Relaxed surfaces of WBeN2 (P63mc)

Miller indices refer to the conventional cell with roughly a = 2.9 Å, c = 9.9 Å. A slab's termination, or an adsorbate's site, needn't be the most stable one. Unless it was free, the lattice is the bulk crystal's, which may come from another functional.

A (10-10) slab (10 Be, 20 N and 10 W atoms), relaxed in r2SCAN:
40
Lattice="2.8496 0 0 0 10.0793 0 0 0 27.079" pbc="T T F"
W 0 0.01 7.426
N 1.425 8.808 8.097
N 1.425 1.349 8.179
Be 0 2.286 8.595
Be 1.425 7.258 8.586
N 0 3.824 8.929
N 0 6.49 9.085
W 1.425 4.952 9.744
W 1.425 10.051 9.864
N 0 1.299 10.738
Be 0 7.174 10.678
N 0 8.818 10.683
Be 1.425 2.143 11.419
N 1.425 3.769 11.411
N 1.425 6.386 11.47
W 0 4.99 12.255
W 0 10.011 12.35
Be 1.425 7.164 13.137
N 1.425 1.333 13.155
N 1.425 8.783 13.175
Be 0 2.124 13.942
N 0 3.743 13.904
N 0 6.373 13.924
W 1.425 4.971 14.729
W 1.425 10.03 14.824
N 0 1.346 15.609
Be 0 7.182 15.66
N 0 8.808 15.668
N 1.425 6.339 16.341
Be 1.425 2.134 16.401
N 1.425 3.778 16.396
W 0 5.011 17.215
W 0 9.991 17.335
N 1.425 1.451 17.994
N 1.425 8.863 18.15
Be 0 2.219 18.493
Be 1.425 7.325 18.484
N 0 6.389 18.9
N 0 3.768 18.982
W 1.425 5.05 19.653

A (10-10) slab (10 Be, 20 N and 10 W atoms), relaxed in r2SCAN:
40
Lattice="2.8496 0 0 0 10.0793 0 0 0 26.2564" pbc="T T F"
N 0 3.682 7.316
Be 0 2.134 7.452
N 0 6.181 7.582
W 1.425 4.92 8.045
W 1.425 0.083 8.214
Be 0 7.166 8.922
N 0 8.856 8.881
N 0 1.423 9.089
N 1.425 3.84 9.836
Be 1.425 2.218 9.861
N 1.425 6.441 9.906
W 0 10.04 10.633
W 0 5.048 10.67
Be 1.425 7.213 11.448
N 1.425 1.384 11.467
N 1.425 8.836 11.459
Be 0 2.176 12.306
N 0 3.801 12.31
N 0 6.428 12.335
W 1.425 5.028 13.142
W 1.425 10.068 13.115
N 0 1.388 13.921
N 0 8.84 13.946
Be 0 7.216 13.95
Be 1.425 2.174 14.808
N 1.425 3.797 14.798
N 1.425 6.424 14.79
W 0 0.009 15.586
W 0 5 15.623
N 1.425 1.401 16.351
Be 1.425 7.258 16.395
N 1.425 8.879 16.42
N 0 6.462 17.168
Be 0 2.126 17.334
N 0 3.816 17.376
W 1.425 5.123 18.042
W 1.425 9.96 18.211
N 0 1.141 18.675
Be 0 7.174 18.804
N 0 8.722 18.941

A (10-11) slab (10 Be, 20 N and 10 W atoms), relaxed in r2SCAN with the first 13 atoms held:
40
Lattice="2.8496 0 0 1.4248 10.377 0 0 0 26.7904" pbc="T T F"
N 2.85 7.778 11.536
N 1.425 5.254 11.765
W 2.85 3.693 12.229
N 2.85 10.344 12.164
Be 2.85 0.534 13.15
W 2.85 8.588 13.428
N 2.85 2.101 13.533
Be 1.425 5.624 13.549
N 1.425 7.191 13.933
N 2.85 4.667 14.162
W 1.425 3.107 14.626
N 1.425 9.758 14.561
Be 2.85 10.324 15.547
N 1.425 1.041 7.509
Be 2.85 1.898 7.797
N 2.85 3.325 8.659
W 2.85 10.027 8.724
N 1.425 8.529 8.928
Be 1.425 6.861 9.088
N 2.85 5.937 9.429
W 1.425 4.251 9.707
N 2.85 0.531 9.945
Be 1.425 1.178 10.766
N 1.425 2.744 11.106
Be 2.85 6.182 11.136
W 1.425 9.155 11.053
W 1.425 8.013 15.824
N 1.425 1.53 15.964
Be 2.85 5.005 16.005
N 2.85 6.603 16.354
N 1.425 4.04 16.515
N 2.85 9.168 16.969
W 2.85 2.537 17.052
Be 1.425 9.69 17.873
W 2.85 7.333 18.19
N 2.85 0.881 18.44
Be 1.425 4.514 18.921
N 1.425 6.118 18.885
N 2.85 3.475 19.034
W 1.425 1.97 19.411

A (20-21) slab (18 Be, 36 N and 18 W atoms), relaxed in r2SCAN with the first 27 atoms held:
72
Lattice="2.8496 0 0 1.4248 20.3091 0 0 0 26.6128" pbc="T T F"
N 1.425 5.869 11.248
W 1.425 19.681 11.282
Be 2.85 16.752 11.752
W 2.85 4.374 11.894
N 2.85 18.353 11.948
Be 1.425 11.65 11.956
N 1.425 13.251 12.152
N 1.425 0.666 12.269
W 2.85 9.376 12.507
N 1.425 15.873 12.473
Be 1.425 6.447 12.977
W 2.85 14.379 13.119
Be 2.85 1.345 13.181
N 1.425 8.048 13.173
N 2.85 2.946 13.377
N 1.425 10.671 13.494
N 2.85 5.569 13.698
W 2.85 19.381 13.731
Be 1.425 16.452 14.201
W 1.425 4.074 14.344
Be 2.85 11.35 14.406
N 1.425 18.053 14.398
N 2.85 12.951 14.602
N 2.85 0.367 14.719
N 2.85 15.573 14.923
W 1.425 9.077 14.956
Be 2.85 6.147 15.426
N 1.425 1.165 7.485
Be 2.85 2.042 7.685
W 2.85 10.025 7.675
N 1.425 8.658 8.172
N 2.85 3.548 8.395
Be 1.425 7.038 8.466
N 1.425 11.255 8.593
N 2.85 6.217 8.872
W 2.85 20.256 8.872
Be 2.85 12.106 9.23
W 1.425 4.584 9.338
N 1.425 18.791 9.258
Be 1.425 17.169 9.641
N 2.85 13.623 9.692
N 2.85 0.977 9.977
W 1.425 9.684 10.066
N 2.85 16.283 10.097
Be 2.85 6.713 10.535
W 1.425 14.667 10.608
Be 1.425 1.692 10.736
N 2.85 8.367 10.729
N 1.425 3.285 10.908
N 2.85 10.926 11.075
Be 1.425 1.053 15.612
W 1.425 14.07 15.564
N 2.85 7.753 15.652
N 1.425 2.693 15.847
N 2.85 10.364 15.946
N 1.425 5.246 16.084
W 1.425 19.023 16.219
W 2.85 3.833 16.806
Be 1.425 10.981 16.792
Be 2.85 16.194 16.822
N 2.85 17.791 16.85
N 1.425 0.163 17.096
N 1.425 12.604 17.157
W 2.85 8.706 17.386
N 1.425 15.224 17.356
Be 2.85 0.872 17.693
W 2.85 13.824 17.958
N 1.425 7.597 18.232
N 2.85 2.364 18.387
Be 1.425 6.013 18.45
N 2.85 5.001 18.668
W 1.425 3.554 19.22

A (10-13) slab (12 Be, 24 N and 12 W atoms), relaxed in r2SCAN with the first 18 atoms held:
48
Lattice="2.8496 0 0 1.4248 12.5061 0 0 0 26.0404" pbc="T T F"
W 2.85 8.1 10.715
Be 1.425 10.352 11.348
W 2.85 1.117 11.709
Be 2.85 3.855 11.679
N 1.425 2.736 11.878
N 1.425 8.746 12.209
N 1.425 11.652 12.303
N 2.85 5.155 12.634
W 1.425 6.639 12.704
Be 2.85 8.891 13.337
Be 1.425 2.394 13.668
W 2.85 12.162 13.698
N 2.85 1.275 13.867
N 2.85 7.285 14.198
N 2.85 10.191 14.292
N 1.425 3.694 14.623
W 2.85 5.178 14.693
Be 1.425 7.43 15.326
W 2.85 4.117 7.858
N 1.425 5.736 7.929
Be 2.85 0.59 8.038
Be 2.85 6.703 7.997
N 2.85 2.128 8.215
N 1.425 11.614 8.348
N 2.85 8.217 8.518
W 1.425 9.658 8.839
Be 2.85 11.78 9.301
W 1.425 2.578 9.714
Be 1.425 5.335 9.703
N 2.85 4.211 9.88
N 1.425 0.603 10.298
N 2.85 10.192 10.298
N 1.425 6.629 10.637
Be 2.85 0.832 15.686
W 1.425 10.737 15.709
N 2.85 12.312 15.779
N 1.425 5.812 16.181
N 1.425 8.746 16.24
N 2.85 2.18 16.579
W 1.425 3.708 16.682
Be 2.85 5.867 17.586
W 2.85 9.03 17.644
N 1.425 10.669 18.003
N 2.85 4.188 18.113
N 2.85 7.385 18.279
Be 2.85 11.635 18.31
W 2.85 2.148 18.489
N 1.425 0.763 18.732

A (0001) slab (12 Be, 24 N and 12 W atoms), relaxed in r2SCAN with the first 30 atoms held:
48
Lattice="2.8496 0 0 1.4248 7.4034 0 0 0 34.8986" pbc="T T F"
N 2.85 1.645 11.625
N 1.425 4.113 11.625
N 2.85 6.581 11.625
Be 1.425 0.823 12.41
Be 2.85 3.29 12.41
Be 1.425 5.758 12.41
N 1.425 0.823 14.023
N 2.85 3.29 14.023
N 1.425 5.758 14.023
W 0 0 15.26
W 1.425 2.468 15.26
W 2.85 4.936 15.26
N 1.425 0.823 16.665
N 2.85 3.29 16.665
N 1.425 5.758 16.665
Be 2.85 1.645 17.449
Be 1.425 4.113 17.449
Be 2.85 6.581 17.449
N 2.85 1.645 19.062
N 1.425 4.113 19.062
N 2.85 6.581 19.062
W 0 0 20.3
W 1.425 2.468 20.3
W 2.85 4.936 20.3
N 2.85 1.645 21.705
N 1.425 4.113 21.705
N 2.85 6.581 21.705
Be 1.425 0.823 22.489
Be 2.85 3.29 22.489
Be 1.425 5.758 22.489
Be 2.85 5.05 8.129
N 1.425 4.227 8.87
N 2.85 6.493 8.929
N 2.85 1.653 8.999
W 2.85 0.008 10.146
W 1.425 2.46 10.153
W 2.85 4.948 10.304
N 1.425 0.81 24.14
N 2.85 3.259 24.09
N 1.425 5.795 24.096
W 1.425 2.467 25.313
W 2.85 4.948 25.301
W 1.425 7.373 25.427
N 1.425 5.688 26.624
N 1.425 0.93 26.792
N 2.85 3.316 26.897
Be 2.85 1.642 27.233
Be 1.425 4.206 27.208
